Relaxed structures from a DFT study of gaseous InMe2(nPr); name: dimethyl(propyl)indium

They can include metastable forms and fragments. An ion may have rearranged or come apart. Learned potentials proposed many of the starting structures.

The neutral form of InMe2(nPr) (5 C, 13 H and 1 In atoms, singlet), relaxed in ωB97X-D3(BJ):
19
pbc="F F F"
In 0.194 -0.987 -0.429
C -1.194 -1.709 1.053
H -1.001 -2.767 1.292
H -2.224 -1.646 0.665
H -1.144 -1.125 1.985
C 0.42 -2.08 -2.27
H 1.234 -1.683 -2.896
H 0.623 -3.144 -2.067
H -0.514 -2.034 -2.853
C -0.735 2.174 0.576
C 0.652 1.706 1.019
C 1.329 0.804 -0.018
H -1.42 1.318 0.44
H -1.2 2.848 1.313
H -0.681 2.713 -0.385
H 0.559 1.169 1.979
H 1.277 2.593 1.23
H 1.492 1.353 -0.961
H 2.333 0.497 0.327

The cation of InMe2(nPr) (5 C, 13 H and 1 In atoms, charge +1, doublet), relaxed in ωB97X-D3(BJ):
19
pbc="F F F"
In 0.53 1.242 -0.109
C 2.386 0.521 -0.757
H 2.325 0.247 -1.82
H 3.156 1.294 -0.622
H 2.656 -0.367 -0.168
C -0.981 2.413 0.741
H -1.637 2.794 -0.055
H -1.572 1.796 1.434
H -0.542 3.26 1.288
C -0.465 -1.494 1.173
C -0.446 -1.708 -0.344
C -0.929 -0.545 -1.146
H 0.314 -0.778 1.509
H -0.246 -2.429 1.707
H -1.441 -1.123 1.523
H 0.548 -2.036 -0.689
H -1.129 -2.55 -0.591
H -0.646 -0.465 -2.204
H -1.882 -0.074 -0.871

The anion of InMe2(nPr) (5 C, 13 H and 1 In atoms, charge -1, doublet), relaxed in ωB97X-D3(BJ):
19
pbc="F F F"
In 0.842 -1.394 -0.062
C -0.782 -1.821 1.407
H -1.171 -2.847 1.287
H -1.627 -1.12 1.262
H -0.428 -1.712 2.447
C 0.002 -1.547 -2.12
H 0.711 -1.155 -2.871
H -0.23 -2.593 -2.388
H -0.933 -0.961 -2.197
C -0.687 1.798 -0.149
C 0.446 1.605 0.862
C 1.56 0.686 0.344
H -1.164 0.835 -0.391
H -1.47 2.481 0.229
H -0.301 2.215 -1.095
H 0.019 1.18 1.79
H 0.835 2.608 1.143
H 1.997 1.108 -0.582
H 2.381 0.637 1.082
